Relaxed structures from a DFT study of the reaction HfCl4 → HfCl3* + Cl* (dissociative adsorption) on bare amorphous HfO2

They can include metastable forms, forms that only their symmetry keeps from distorting, and reference structures, such as a clean host or a free molecule. Many lattices were held, and may come from another functional. Learned potentials proposed many of the starting structures, and made any amorphous part.

A slab (4 Cl, 6 H, 29 Hf and 59 O atoms), relaxed in r2SCAN+rVV10 with the first 49 atoms held:
98
Lattice="11.0452 0 0 -0.3012 10.8186 0 0 0 27.5" pbc="T T F"
H 3.936 6.808 6
O 4.147 7.473 6.655
H 0.503 1.544 7.021
H 2.618 3.776 7.005
O 1.034 0.885 7.479
O 1.971 3.436 7.627
H 6.892 8.544 7.691
O 1.544 9.102 7.869
O 9.528 8.735 8.066
Hf 3.057 7.979 8.209
H 4.377 10.627 8.22
O 2.018 6.307 8.3
O 4.565 9.685 8.312
O 6.901 8.257 8.61
Hf -0.088 9.996 8.559
O 10.165 4.413 8.75
Hf 2.333 1.742 8.914
O 4.261 1.958 8.916
Hf 1.026 4.792 8.981
H 6.879 6.044 8.958
O 9.872 0.572 9.287
O 6.962 5.309 9.578
O 7.571 2.533 9.751
Hf 8.725 8.243 9.782
O 1.72 0.124 9.932
Hf 5.617 9.168 10.042
O 1.548 3.061 10.13
Hf 8.717 4.309 10.109
O 3.958 7.954 10.117
Hf 5.618 2.347 10.356
O 9.403 6.454 10.389
O 10.53 9.066 10.431
O 5.564 0.263 10.567
Hf 8.797 1.012 10.78
O 7.66 9.826 10.836
O 0.983 5.385 10.872
O 5.046 4.194 10.951
O 6.887 7.56 10.973
O 9.74 2.813 11.215
Hf 6.206 5.764 11.69
O 1.466 8.172 11.661
Hf 0.733 10.249 11.7
Hf -0.152 6.857 11.828
Hf 0.517 3.438 11.92
O 7.726 4.499 11.956
O 4.279 2.079 12.061
O 6.846 1.814 12.203
Hf 3.387 7.977 12.179
O 5.192 9.052 12.168
O 9.921 0.153 12.28
O 0.964 1.476 12.337
O 4.141 6.115 12.341
Hf 5.128 0.275 12.637
O 10.303 5.052 12.578
O 2.844 10.166 12.561
Hf 3.959 3.947 12.709
Hf 7.387 8.73 12.737
O 9.403 8.064 12.838
O 2.017 4.117 13.151
O 6.76 6.906 13.396
Hf 7.445 3.116 13.637
O 5.727 4.46 13.616
O 6.654 10.437 13.586
O 0.468 9.898 13.724
O 0.495 6.881 13.924
Hf 10.706 1.005 13.988
O 10.938 3.1 14.168
O 3.086 8.073 14.315
O 8.71 1.646 14.39
O 4.464 0.421 14.508
Hf 10.387 5.162 14.547
O 8.393 4.719 14.65
O 3.756 3.099 14.676
Hf 10.28 8.58 14.784
O 7.943 8.686 14.927
Hf 2.343 10.159 14.874
O 1.533 1.161 14.978
Hf 1.814 3.163 15.082
Hf 7.642 6.583 15.158
O 6.305 2.579 15.252
Hf 7.625 10.775 15.282
O 9.668 10.461 15.424
Hf 1.999 6.85 15.532
O 1.006 5.01 15.626
O 9.625 6.785 15.638
Hf 5.205 4.307 15.705
O 1.023 8.606 15.871
O 3.516 5.412 16.148
Hf 4.881 1.191 16.321
O 6.345 5.81 16.297
O 6.549 0.201 16.644
O 3.106 10.748 16.638
O 4.571 3.154 17.295
Cl 1.54 2.845 17.529
Cl 1.827 6.64 18.117
Hf 3.377 4.609 18.225
Cl 5.165 5.822 19.089
Cl 2.69 3.878 20.344

A slab (4 Cl, 6 H, 29 Hf and 59 O atoms), relaxed in r2SCAN+rVV10 with the first 49 atoms held:
98
Lattice="11.0452 0 0 -0.3012 10.8186 0 0 0 27.5" pbc="T T F"
H 3.936 6.808 6
O 4.147 7.473 6.655
H 0.503 1.544 7.021
H 2.618 3.776 7.005
O 1.034 0.885 7.479
O 1.971 3.436 7.627
H 6.892 8.544 7.691
O 1.544 9.102 7.869
O 9.528 8.735 8.066
Hf 3.057 7.979 8.209
H 4.377 10.627 8.22
O 2.018 6.307 8.3
O 4.565 9.685 8.312
O 6.901 8.257 8.61
Hf -0.088 9.996 8.559
O 10.165 4.413 8.75
Hf 2.333 1.742 8.914
O 4.261 1.958 8.916
Hf 1.026 4.792 8.981
H 6.879 6.044 8.958
O 9.872 0.572 9.287
O 6.962 5.309 9.578
O 7.571 2.533 9.751
Hf 8.725 8.243 9.782
O 1.72 0.124 9.932
Hf 5.617 9.168 10.042
O 1.548 3.061 10.13
Hf 8.717 4.309 10.109
O 3.958 7.954 10.117
Hf 5.618 2.347 10.356
O 9.403 6.454 10.389
O 10.53 9.066 10.431
O 5.564 0.263 10.567
Hf 8.797 1.012 10.78
O 7.66 9.826 10.836
O 0.983 5.385 10.872
O 5.046 4.194 10.951
O 6.887 7.56 10.973
O 9.74 2.813 11.215
Hf 6.206 5.764 11.69
O 1.466 8.172 11.661
Hf 0.733 10.249 11.7
Hf -0.152 6.857 11.828
Hf 0.517 3.438 11.92
O 7.726 4.499 11.956
O 4.279 2.079 12.061
O 6.846 1.814 12.203
Hf 3.387 7.977 12.179
O 5.192 9.052 12.168
O 9.907 0.164 12.287
O 4.133 6.13 12.335
O 0.966 1.477 12.37
Hf 5.126 0.294 12.644
O 10.324 5.059 12.63
O 2.833 10.171 12.56
Hf 3.946 3.997 12.676
Hf 7.381 8.717 12.737
O 9.417 8.059 12.823
O 1.987 4.107 13.159
O 6.763 6.896 13.393
O 6.647 10.42 13.587
Hf 7.352 3.111 13.681
O 5.721 4.488 13.651
O 0.437 9.885 13.703
Hf 10.675 1 14.001
O 0.525 6.836 13.963
O 10.95 3.074 14.209
O 3.108 8.1 14.299
O 8.676 1.631 14.419
O 4.431 0.433 14.52
O 3.799 3.195 14.513
Hf 10.432 5.085 14.601
O 8.431 4.66 14.659
Hf 10.239 8.551 14.762
Hf 2.326 10.138 14.839
O 7.953 8.633 14.91
O 1.518 1.097 15.036
Hf 1.904 3.046 15.056
Hf 7.604 6.475 15.149
O 6.166 2.502 15.227
Hf 7.629 10.728 15.275
O 9.661 10.428 15.42
Hf 1.993 6.941 15.492
O 9.61 6.734 15.62
O 1.15 4.95 15.707
O 1.01 8.665 15.819
Hf 5.027 4.196 15.882
O 3.482 5.637 16.334
O 6.269 5.7 16.267
Hf 4.901 1.001 16.395
O 3.133 10.559 16.645
O 6.237 10.805 16.635
O 3.192 3.089 16.782
Cl 0.326 3.078 17.677
Hf 2.264 4.592 17.719
Cl 5.73 2.928 18.007
Cl 1.334 6.876 18.041
Cl 3.12 4.479 19.874

A slab (4 Cl, 6 H, 29 Hf and 59 O atoms), relaxed in r2SCAN+rVV10 with the first 49 atoms held:
98
Lattice="11.0452 0 0 -0.3012 10.8186 0 0 0 27.5" pbc="T T F"
H 3.936 6.808 6
O 4.147 7.473 6.655
H 0.503 1.544 7.021
H 2.618 3.776 7.005
O 1.034 0.885 7.479
O 1.971 3.436 7.627
H 6.892 8.544 7.691
O 1.544 9.102 7.869
O 9.528 8.735 8.066
Hf 3.057 7.979 8.209
H 4.377 10.627 8.22
O 2.018 6.307 8.3
O 4.565 9.685 8.312
O 6.901 8.257 8.61
Hf -0.088 9.996 8.559
O 10.165 4.413 8.75
Hf 2.333 1.742 8.914
O 4.261 1.958 8.916
Hf 1.026 4.792 8.981
H 6.879 6.044 8.958
O 9.872 0.572 9.287
O 6.962 5.309 9.578
O 7.571 2.533 9.751
Hf 8.725 8.243 9.782
O 1.72 0.124 9.932
Hf 5.617 9.168 10.042
O 1.548 3.061 10.13
Hf 8.717 4.309 10.109
O 3.958 7.954 10.117
Hf 5.618 2.347 10.356
O 9.403 6.454 10.389
O 10.53 9.066 10.431
O 5.564 0.263 10.567
Hf 8.797 1.012 10.78
O 7.66 9.826 10.836
O 0.983 5.385 10.872
O 5.046 4.194 10.951
O 6.887 7.56 10.973
O 9.74 2.813 11.215
Hf 6.206 5.764 11.69
O 1.466 8.172 11.661
Hf 0.733 10.249 11.7
Hf -0.152 6.857 11.828
Hf 0.517 3.438 11.92
O 7.726 4.499 11.956
O 4.279 2.079 12.061
O 6.846 1.814 12.203
Hf 3.387 7.977 12.179
O 5.192 9.052 12.168
O 9.928 0.18 12.275
O 0.97 1.485 12.329
O 4.16 6.129 12.32
O 2.818 10.197 12.521
Hf 5.197 0.309 12.633
O 10.339 5.072 12.634
Hf 3.991 3.963 12.749
Hf 7.405 8.708 12.758
O 9.421 8.071 12.877
O 2.017 4.102 13.175
O 6.765 6.89 13.421
O 5.753 4.42 13.643
O 6.698 10.436 13.584
Hf 7.439 3.118 13.652
O 0.439 9.882 13.704
Hf 10.724 1.034 13.99
O 0.5 6.88 14.028
O -0.069 3.111 14.192
O 3.055 8.119 14.238
O 8.727 1.662 14.401
O 4.483 0.248 14.512
O 3.79 2.898 14.563
Hf 10.394 5.145 14.624
Hf 2.321 10.146 14.641
O 8.394 4.691 14.686
O 1.594 1.206 14.946
Hf 10.223 8.564 14.88
Hf 1.904 3.233 15.042
O 7.938 8.663 14.966
O 6.271 2.469 15.212
Hf 7.563 6.51 15.216
O 3.47 5.329 15.282
Hf 7.646 10.777 15.297
Hf 2.116 6.763 15.435
O 9.677 10.48 15.376
O 9.558 6.747 15.644
Hf 5.081 4.173 15.773
O 0.971 4.938 15.823
O 1.105 8.809 15.865
Hf 4.906 1.11 16.281
O 6.264 5.688 16.357
O 6.58 0.159 16.679
O 2.967 10.567 16.66
O 4.434 2.859 17.108
Cl 2.68 7.303 17.751
Hf 1.424 9.806 17.76
Cl 0.774 1.194 17.877
Cl 10.203 8.802 17.96
Cl 2.268 9.748 19.933

A slab (4 Cl, 6 H, 29 Hf and 59 O atoms), relaxed in r2SCAN+rVV10 with the first 49 atoms held:
98
Lattice="11.0452 0 0 -0.3012 10.8186 0 0 0 27.5" pbc="T T F"
H 3.936 6.808 6
O 4.147 7.473 6.655
H 0.503 1.544 7.021
H 2.618 3.776 7.005
O 1.034 0.885 7.479
O 1.971 3.436 7.627
H 6.892 8.544 7.691
O 1.544 9.102 7.869
O 9.528 8.735 8.066
Hf 3.057 7.979 8.209
H 4.377 10.627 8.22
O 2.018 6.307 8.3
O 4.565 9.685 8.312
O 6.901 8.257 8.61
Hf -0.088 9.996 8.559
O 10.165 4.413 8.75
Hf 2.333 1.742 8.914
O 4.261 1.958 8.916
Hf 1.026 4.792 8.981
H 6.879 6.044 8.958
O 9.872 0.572 9.287
O 6.962 5.309 9.578
O 7.571 2.533 9.751
Hf 8.725 8.243 9.782
O 1.72 0.124 9.932
Hf 5.617 9.168 10.042
O 1.548 3.061 10.13
Hf 8.717 4.309 10.109
O 3.958 7.954 10.117
Hf 5.618 2.347 10.356
O 9.403 6.454 10.389
O 10.53 9.066 10.431
O 5.564 0.263 10.567
Hf 8.797 1.012 10.78
O 7.66 9.826 10.836
O 0.983 5.385 10.872
O 5.046 4.194 10.951
O 6.887 7.56 10.973
O 9.74 2.813 11.215
Hf 6.206 5.764 11.69
O 1.466 8.172 11.661
Hf 0.733 10.249 11.7
Hf -0.152 6.857 11.828
Hf 0.517 3.438 11.92
O 7.726 4.499 11.956
O 4.279 2.079 12.061
O 6.846 1.814 12.203
Hf 3.387 7.977 12.179
O 5.192 9.052 12.168
O 9.986 0.179 12.266
O 4.159 6.146 12.33
O 1.012 1.485 12.369
O 2.854 10.227 12.509
O 10.325 5.063 12.621
Hf 5.204 0.339 12.665
Hf 3.98 3.979 12.72
O 9.408 8.069 12.843
Hf 7.379 8.702 12.759
O 2.001 4.163 13.147
O 6.738 6.884 13.422
Hf 7.463 3.113 13.643
O 5.751 4.405 13.617
O 6.703 10.448 13.565
O 0.469 9.855 13.751
Hf 10.764 1.034 14.023
O 0.456 6.873 14.004
O -0.044 3.128 14.198
O 2.938 8.132 14.233
O 8.793 1.661 14.367
O 3.787 2.897 14.45
O 4.521 0.318 14.596
Hf 10.366 5.149 14.616
Hf 2.352 10.229 14.566
O 8.383 4.7 14.681
Hf 10.174 8.515 14.82
O 7.92 8.658 14.932
O 1.608 1.243 15.029
Hf 1.949 3.315 15.019
O 6.402 2.466 15.217
Hf 7.496 6.467 15.222
O 3.375 5.172 15.325
Hf 7.649 10.811 15.27
Hf 2.099 6.723 15.442
O 9.668 10.434 15.389
Hf 5.092 3.966 15.731
O 9.498 6.752 15.669
O 0.916 4.97 15.849
O 0.862 8.472 16.172
O 6.199 5.571 16.311
O 2.954 10.203 16.468
Hf 4.819 0.748 16.626
O 6.655 0.059 16.718
O 4.346 2.621 17.016
Cl 3.304 7.29 17.523
Hf 1.715 9.377 17.853
Cl 0.543 0.383 18.044
Cl 3.768 10.665 18.993
Cl 0.998 8.217 19.774

A slab (4 Cl, 6 H, 29 Hf and 59 O atoms), relaxed in r2SCAN+rVV10 with the first 49 atoms held:
98
Lattice="11.0452 0 0 -0.3012 10.8186 0 0 0 27.5" pbc="T T F"
H 3.936 6.808 6
O 4.146 7.474 6.655
H 0.503 1.544 7.021
H 2.618 3.776 7.006
O 1.034 0.885 7.479
O 1.971 3.436 7.627
H 6.892 8.544 7.691
O 1.544 9.102 7.87
O 9.528 8.735 8.066
Hf 3.057 7.979 8.209
H 4.377 10.627 8.22
O 2.018 6.307 8.3
O 4.565 9.685 8.312
O 6.901 8.256 8.61
Hf -0.088 9.996 8.558
O 10.165 4.413 8.75
Hf 2.333 1.742 8.914
O 4.261 1.958 8.916
Hf 1.026 4.792 8.981
H 6.879 6.044 8.958
O 9.872 0.572 9.287
O 6.962 5.309 9.578
O 7.57 2.533 9.751
Hf 8.725 8.243 9.782
O 1.72 0.124 9.932
Hf 5.617 9.168 10.042
O 1.548 3.061 10.13
Hf 8.717 4.309 10.109
O 3.958 7.954 10.117
Hf 5.618 2.347 10.356
O 9.403 6.454 10.39
O 10.53 9.066 10.431
O 5.564 0.263 10.567
Hf 8.797 1.012 10.78
O 7.66 9.826 10.836
O 0.983 5.385 10.872
O 5.046 4.194 10.951
O 6.887 7.56 10.973
O 9.74 2.813 11.216
Hf 6.206 5.764 11.69
O 1.466 8.172 11.661
Hf 0.732 10.249 11.7
Hf -0.152 6.857 11.828
Hf 0.517 3.438 11.92
O 7.726 4.499 11.956
O 4.279 2.08 12.061
O 6.846 1.814 12.203
Hf 3.387 7.977 12.179
O 5.192 9.052 12.168
O 9.985 0.18 12.267
O 4.159 6.146 12.33
O 1.011 1.485 12.369
O 2.853 10.226 12.51
O 10.326 5.064 12.623
Hf 5.203 0.339 12.666
Hf 3.979 3.98 12.72
O 9.408 8.069 12.843
Hf 7.379 8.703 12.758
O 2 4.163 13.148
O 6.74 6.884 13.422
Hf 7.46 3.113 13.645
O 5.751 4.406 13.617
O 6.702 10.447 13.566
O 0.468 9.856 13.749
Hf 10.763 1.034 14.023
O 0.457 6.875 14.005
O -0.045 3.127 14.198
O 2.941 8.132 14.234
O 8.79 1.662 14.369
O 3.787 2.899 14.451
O 4.519 0.319 14.595
Hf 10.367 5.15 14.617
Hf 2.351 10.225 14.568
O 8.384 4.7 14.681
Hf 10.175 8.517 14.818
O 7.922 8.658 14.932
O 1.607 1.242 15.028
Hf 1.948 3.314 15.02
O 6.395 2.467 15.218
Hf 7.499 6.468 15.221
O 3.377 5.179 15.322
Hf 7.649 10.809 15.27
Hf 2.099 6.726 15.443
O 9.668 10.434 15.389
Hf 5.09 3.973 15.732
O 9.501 6.753 15.669
O 0.917 4.97 15.85
O 0.867 8.488 16.165
O 6.201 5.576 16.312
O 2.96 10.209 16.469
Hf 4.821 0.76 16.62
O 6.655 0.064 16.718
O 4.342 2.632 17.016
Cl 3.296 7.295 17.529
Hf 1.715 9.394 17.853
Cl 0.545 0.402 18.038
Cl 3.761 10.681 18.993
Cl 0.988 8.236 19.772

A slab (4 Cl, 6 H, 29 Hf and 59 O atoms), relaxed in r2SCAN+rVV10 with the first 49 atoms held:
98
Lattice="11.0452 0 0 -0.3012 10.8186 0 0 0 27.5" pbc="T T F"
H 3.936 6.808 6
O 4.147 7.473 6.655
H 0.503 1.544 7.021
H 2.618 3.776 7.005
O 1.034 0.885 7.479
O 1.971 3.436 7.627
H 6.892 8.544 7.691
O 1.544 9.102 7.869
O 9.528 8.735 8.066
Hf 3.057 7.979 8.209
H 4.377 10.627 8.22
O 2.018 6.307 8.3
O 4.565 9.685 8.312
O 6.901 8.257 8.61
Hf -0.088 9.996 8.559
O 10.165 4.413 8.75
Hf 2.333 1.742 8.914
O 4.261 1.958 8.916
Hf 1.026 4.792 8.981
H 6.879 6.044 8.958
O 9.872 0.572 9.287
O 6.962 5.309 9.578
O 7.571 2.533 9.751
Hf 8.725 8.243 9.782
O 1.72 0.124 9.932
Hf 5.617 9.168 10.042
O 1.548 3.061 10.13
Hf 8.717 4.309 10.109
O 3.958 7.954 10.117
Hf 5.618 2.347 10.356
O 9.403 6.454 10.389
O 10.53 9.066 10.431
O 5.564 0.263 10.567
Hf 8.797 1.012 10.78
O 7.66 9.826 10.836
O 0.983 5.385 10.872
O 5.046 4.194 10.951
O 6.887 7.56 10.973
O 9.74 2.813 11.215
Hf 6.206 5.764 11.69
O 1.466 8.172 11.661
Hf 0.733 10.249 11.7
Hf -0.152 6.857 11.828
Hf 0.517 3.438 11.92
O 7.726 4.499 11.956
O 4.279 2.079 12.061
O 6.846 1.814 12.203
Hf 3.387 7.977 12.179
O 5.192 9.052 12.168
O 9.969 0.161 12.209
O 4.152 6.13 12.336
O 1.006 1.49 12.394
O 2.827 10.184 12.513
Hf 5.209 0.317 12.64
O 10.346 5.076 12.642
Hf 3.981 3.949 12.804
O 9.4 8.058 12.834
Hf 7.373 8.705 12.768
O 2.016 4.052 13.193
O 6.754 6.873 13.421
Hf 7.464 3.126 13.623
O 5.763 4.382 13.647
O 6.703 10.444 13.591
O 0.481 9.841 13.664
Hf 10.655 1.031 13.935
O 0.506 6.901 14.044
O 10.943 3.103 14.2
O 2.981 8.143 14.286
O 8.716 1.657 14.366
O 4.485 0.189 14.498
Hf 10.401 5.159 14.628
Hf 2.349 10.083 14.634
O 3.734 2.795 14.722
O 8.404 4.71 14.686
Hf 10.223 8.538 14.769
O 7.902 8.64 14.958
O 6.301 2.428 15.147
Hf 1.818 3.12 15.143
O 3.591 5.293 15.121
O 1.338 1.075 15.167
Hf 7.571 6.526 15.222
O 9.616 10.405 15.182
Hf 7.621 10.802 15.327
Hf 2.225 6.603 15.431
O 9.576 6.777 15.681
Hf 5.17 4.15 15.79
O 1.007 4.932 15.771
O 0.821 9.177 16.042
Hf 4.904 1.159 16.269
O 6.282 5.708 16.37
O 3.179 0.015 16.607
O 6.501 0.088 16.657
Hf 1.24 0.03 17.238
O 4.772 2.896 17.219
Cl 1.676 2.603 17.629
Cl 2.736 7.157 17.633
Cl 9.918 0.703 17.727
Cl 1.354 10.101 19.392

A slab (4 Cl, 6 H, 29 Hf and 59 O atoms), relaxed in r2SCAN+rVV10 with the first 49 atoms held:
98
Lattice="11.0452 0 0 -0.3012 10.8186 0 0 0 27.5" pbc="T T F"
H 3.936 6.808 6
O 4.147 7.473 6.655
H 0.503 1.544 7.021
H 2.618 3.776 7.005
O 1.034 0.885 7.479
O 1.971 3.436 7.627
H 6.892 8.544 7.691
O 1.544 9.102 7.869
O 9.528 8.735 8.066
Hf 3.057 7.979 8.209
H 4.377 10.627 8.22
O 2.018 6.307 8.3
O 4.565 9.685 8.312
O 6.901 8.257 8.61
Hf -0.088 9.996 8.559
O 10.165 4.413 8.75
Hf 2.333 1.742 8.914
O 4.261 1.958 8.916
Hf 1.026 4.792 8.981
H 6.879 6.044 8.958
O 9.872 0.572 9.287
O 6.962 5.309 9.578
O 7.571 2.533 9.751
Hf 8.725 8.243 9.782
O 1.72 0.124 9.932
Hf 5.617 9.168 10.042
O 1.548 3.061 10.13
Hf 8.717 4.309 10.109
O 3.958 7.954 10.117
Hf 5.618 2.347 10.356
O 9.403 6.454 10.389
O 10.53 9.066 10.431
O 5.564 0.263 10.567
Hf 8.797 1.012 10.78
O 7.66 9.826 10.836
O 0.983 5.385 10.872
O 5.046 4.194 10.951
O 6.887 7.56 10.973
O 9.74 2.813 11.215
Hf 6.206 5.764 11.69
O 1.466 8.172 11.661
Hf 0.733 10.249 11.7
Hf -0.152 6.857 11.828
Hf 0.517 3.438 11.92
O 7.726 4.499 11.956
O 4.279 2.079 12.061
O 6.846 1.814 12.203
Hf 3.387 7.977 12.179
O 5.192 9.052 12.168
O 9.996 0.211 12.258
O 4.168 6.129 12.33
O 1.042 1.516 12.455
O 2.822 10.159 12.544
Hf 5.183 0.309 12.639
O 10.291 5.043 12.579
Hf 7.377 8.707 12.748
Hf 3.967 3.948 12.764
O 9.404 8.117 12.811
O 2.005 4.15 13.16
O 6.759 6.872 13.413
O 6.716 10.466 13.532
Hf 7.451 3.125 13.62
O 5.733 4.391 13.656
O 0.505 9.978 13.736
O 0.429 6.894 13.9
Hf 10.75 1.075 14.037
O -0.052 3.165 14.238
O 3.096 8.083 14.265
O 8.765 1.68 14.374
O 4.512 0.12 14.52
O 3.726 2.808 14.6
Hf 10.339 5.193 14.562
O 8.355 4.722 14.692
Hf 2.357 9.97 14.694
Hf 10.255 8.547 14.761
O 7.885 8.668 14.921
O 6.282 2.411 15.138
Hf 1.885 3.392 15.132
Hf 7.525 6.539 15.223
Hf 7.664 10.773 15.245
O 3.357 5.162 15.308
O 9.671 10.441 15.345
O 1.387 1.258 15.436
Hf 2.077 6.795 15.538
O 9.531 6.809 15.636
Hf 5.063 4.153 15.763
O 0.882 5.129 15.776
O 1.026 8.632 15.78
Hf 5.018 1.111 16.23
O 6.202 5.701 16.333
O 2.966 10.715 16.617
O 6.656 0.125 16.674
O 4.615 2.818 17.141
Hf 1.744 0.734 17.546
Cl 1.451 3.147 17.724
Cl 2.944 7.167 17.694
Cl 10.588 10.407 18.27
Cl 2.969 0.773 19.541

A slab (4 Cl, 6 H, 29 Hf and 59 O atoms), relaxed in r2SCAN+rVV10 with the first 49 atoms held:
98
Lattice="11.0452 0 0 -0.3012 10.8186 0 0 0 27.5" pbc="T T F"
H 3.936 6.808 6
O 4.147 7.473 6.655
H 0.503 1.544 7.021
H 2.618 3.776 7.005
O 1.034 0.885 7.479
O 1.971 3.436 7.627
H 6.892 8.544 7.691
O 1.544 9.102 7.869
O 9.528 8.735 8.066
Hf 3.057 7.979 8.209
H 4.377 10.627 8.22
O 2.018 6.307 8.3
O 4.565 9.685 8.312
O 6.901 8.257 8.61
Hf -0.088 9.996 8.559
O 10.165 4.413 8.75
Hf 2.333 1.742 8.914
O 4.261 1.958 8.916
Hf 1.026 4.792 8.981
H 6.879 6.044 8.958
O 9.872 0.572 9.287
O 6.962 5.309 9.578
O 7.571 2.533 9.751
Hf 8.725 8.243 9.782
O 1.72 0.124 9.932
Hf 5.617 9.168 10.042
O 1.548 3.061 10.13
Hf 8.717 4.309 10.109
O 3.958 7.954 10.117
Hf 5.618 2.347 10.356
O 9.403 6.454 10.389
O 10.53 9.066 10.431
O 5.564 0.263 10.567
Hf 8.797 1.012 10.78
O 7.66 9.826 10.836
O 0.983 5.385 10.872
O 5.046 4.194 10.951
O 6.887 7.56 10.973
O 9.74 2.813 11.215
Hf 6.206 5.764 11.69
O 1.466 8.172 11.661
Hf 0.733 10.249 11.7
Hf -0.152 6.857 11.828
Hf 0.517 3.438 11.92
O 7.726 4.499 11.956
O 4.279 2.079 12.061
O 6.846 1.814 12.203
Hf 3.387 7.977 12.179
O 5.192 9.052 12.168
O 9.9 0.153 12.29
O 0.939 1.477 12.34
O 4.141 6.108 12.307
O 2.821 10.188 12.485
Hf 5.125 0.269 12.608
O 10.32 5.04 12.622
Hf 3.978 3.963 12.742
Hf 7.391 8.73 12.732
O 9.42 8.055 12.847
O 2.049 4.012 13.199
O 6.743 6.91 13.405
Hf 7.442 3.104 13.647
O 5.725 4.436 13.641
O 6.68 10.445 13.555
O 0.458 9.89 13.715
O 0.524 6.801 13.923
Hf 10.709 1.015 13.991
O 10.955 3.101 14.236
O 3.11 8.155 14.249
O 8.722 1.653 14.39
O 4.494 0.212 14.482
O 8.33 4.774 14.602
Hf 10.329 5.087 14.612
Hf 10.281 8.576 14.784
O 3.835 2.81 14.899
O 7.938 8.683 14.919
Hf 2.311 10.137 14.873
O 1.516 1.139 14.991
Hf 1.887 3.104 15.171
O 3.506 5.38 15.238
Hf 7.602 6.603 15.18
O 6.331 2.61 15.264
Hf 2.055 6.837 15.333
Hf 7.639 10.77 15.258
O 9.678 10.445 15.426
O 9.603 6.791 15.628
Hf 5.154 4.355 15.691
O 0.944 5.043 15.823
O 1.05 8.586 15.829
Hf 4.87 1.12 16.208
O 6.252 5.871 16.329
O 6.539 0.143 16.586
O 3.067 10.755 16.629
O 1.856 3.046 17.189
Cl 9.653 3.98 17.327
Cl 4.869 3.122 17.879
Hf 0.898 4.49 17.893
Cl 2.253 6.602 17.935
Cl 0.865 4.284 20.225

A slab (4 Cl, 6 H, 29 Hf and 59 O atoms), relaxed in r2SCAN+rVV10 with the first 49 atoms held:
98
Lattice="11.0452 0 0 -0.3012 10.8186 0 0 0 27.5" pbc="T T F"
H 3.936 6.808 6
O 4.146 7.474 6.655
H 0.503 1.544 7.021
H 2.618 3.776 7.006
O 1.034 0.885 7.479
O 1.971 3.436 7.627
H 6.892 8.544 7.691
O 1.544 9.102 7.87
O 9.528 8.735 8.066
Hf 3.057 7.979 8.209
H 4.377 10.627 8.22
O 2.018 6.307 8.3
O 4.565 9.685 8.312
O 6.901 8.256 8.61
Hf -0.088 9.996 8.558
O 10.165 4.413 8.75
Hf 2.333 1.742 8.914
O 4.261 1.958 8.916
Hf 1.026 4.792 8.981
H 6.879 6.044 8.958
O 9.872 0.572 9.287
O 6.962 5.309 9.578
O 7.57 2.533 9.751
Hf 8.725 8.243 9.782
O 1.72 0.124 9.932
Hf 5.617 9.168 10.042
O 1.548 3.061 10.13
Hf 8.717 4.309 10.109
O 3.958 7.954 10.117
Hf 5.618 2.347 10.356
O 9.403 6.454 10.39
O 10.53 9.066 10.431
O 5.564 0.263 10.567
Hf 8.797 1.012 10.78
O 7.66 9.826 10.836
O 0.983 5.385 10.872
O 5.046 4.194 10.951
O 6.887 7.56 10.973
O 9.74 2.813 11.216
Hf 6.206 5.764 11.69
O 1.466 8.172 11.661
Hf 0.732 10.249 11.7
Hf -0.152 6.857 11.828
Hf 0.517 3.438 11.92
O 7.726 4.499 11.956
O 4.279 2.08 12.061
O 6.846 1.814 12.203
Hf 3.387 7.977 12.179
O 5.192 9.052 12.168
O 9.97 0.161 12.207
O 4.153 6.131 12.337
O 1.006 1.49 12.395
O 2.829 10.185 12.513
Hf 5.21 0.318 12.642
O 10.346 5.076 12.642
Hf 3.98 3.949 12.804
O 9.399 8.057 12.834
Hf 7.372 8.706 12.771
O 2.015 4.053 13.193
O 6.753 6.873 13.422
Hf 7.463 3.125 13.624
O 5.762 4.381 13.647
O 6.702 10.445 13.596
O 0.483 9.838 13.662
Hf 10.654 1.031 13.933
O 0.505 6.9 14.043
O 10.942 3.103 14.2
O 2.98 8.143 14.286
O 8.715 1.657 14.368
O 4.483 0.19 14.498
Hf 10.401 5.158 14.628
Hf 2.348 10.082 14.632
O 3.732 2.796 14.72
O 8.404 4.709 14.686
Hf 10.223 8.535 14.768
O 7.9 8.638 14.961
O 6.3 2.428 15.149
Hf 1.816 3.121 15.142
O 3.591 5.294 15.121
O 1.336 1.074 15.166
Hf 7.569 6.526 15.224
O 9.615 10.4 15.169
Hf 7.623 10.803 15.334
Hf 2.226 6.604 15.432
O 9.575 6.775 15.682
Hf 5.168 4.15 15.79
O 1.007 4.933 15.771
O 0.819 9.175 16.041
Hf 4.903 1.159 16.27
O 6.28 5.708 16.37
O 3.174 0.015 16.608
O 6.498 0.089 16.661
Hf 1.236 0.032 17.232
O 4.766 2.896 17.219
Cl 1.665 2.601 17.63
Cl 2.743 7.162 17.631
Cl 9.898 0.706 17.698
Cl 1.336 10.104 19.39
